Relaxed surfaces of ZnSnO3 (R-3)

Miller indices refer to the conventional cell with roughly a = 5.3 Å, c = 14.1 Å. A slab's termination, or an adsorbate's site, needn't be the most stable one. Unless it was free, the lattice is the bulk crystal's, which may come from another functional.

A (0001) slab (18 O, 6 Sn and 6 Zn atoms), relaxed in r2SCAN+rVV10:
30
Lattice="5.2888 0 0 -2.6444 4.5802 0 0 0 27.3844" pbc="T T F"
Zn 0 0 7.704
O 1.872 0.062 7.879
O 4.299 1.59 7.879
O 1.762 2.928 7.879
Sn 0 3.053 8.852
Sn 2.644 1.527 9.131
O 0.86 1.662 10.162
O -1.636 3.005 10.162
O 0.775 4.494 10.162
Zn 0 0 10.949
Zn 0 3.053 11.815
O 1.592 0.022 12.556
O 4.474 1.368 12.556
O 1.867 3.19 12.556
Sn 2.644 1.527 13.426
Sn 0 0 13.958
O 3.459 0.159 14.829
O 1.052 1.505 14.829
O 3.421 2.917 14.829
Zn 0 3.053 15.57
Zn 2.644 1.527 16.435
O -0.775 1.613 17.223
O 1.636 3.102 17.223
O -0.86 4.445 17.223
Sn 0 0 18.254
Sn 0 3.053 18.532
O 0.773 1.465 19.506
O -1.762 3.179 19.506
O 0.99 4.517 19.506
Zn 2.644 1.527 19.681

A (0001) slab (30 O, 10 Sn and 10 Zn atoms), relaxed in r2SCAN+rVV10 with the first 20 atoms held:
50
Lattice="5.2888 0 0 -2.6444 4.5802 0 0 0 36.7057" pbc="T T F"
Sn 0 0 13.935
O 3.471 0.159 14.835
O 1.047 1.494 14.835
O 3.415 2.926 14.835
Zn 0 3.053 15.584
Zn 2.644 1.527 16.461
O -0.771 1.654 17.21
O 1.597 3.086 17.21
O -0.827 4.421 17.21
Sn 0 0 18.11
Sn 0 3.053 18.596
O 0.771 1.4 19.496
O -1.818 3.213 19.496
O 1.047 4.548 19.496
Zn 2.644 1.527 20.244
Zn 0 0 21.122
O 1.874 0.127 21.87
O 4.242 1.559 21.87
O 1.818 2.894 21.87
Sn 0 3.053 22.771
Zn 0 0 7.7
O 1.872 0.063 7.876
O 4.299 1.59 7.876
O 1.763 2.928 7.876
Sn 0 3.053 8.848
Sn 2.644 1.527 9.129
O 0.859 1.662 10.158
O -1.635 3.005 10.158
O 0.776 4.494 10.158
Zn 0 0 10.938
Zn 0 3.053 11.812
O 1.598 0.026 12.552
O 4.468 1.371 12.552
O 1.868 3.184 12.552
Sn 2.644 1.527 13.444
Sn 2.644 1.527 23.262
O 0.821 1.683 24.154
O -1.598 3.028 24.154
O 0.776 4.45 24.154
Zn 0 0 24.894
Zn 0 3.053 25.767
O 1.635 0.048 26.548
O 4.43 1.392 26.548
O 1.869 3.14 26.548
Sn 2.644 1.527 27.577
Sn 0 0 27.858
O 3.526 0.126 28.83
O 0.99 1.464 28.83
O 3.417 2.991 28.83
Zn 0 3.053 29.005
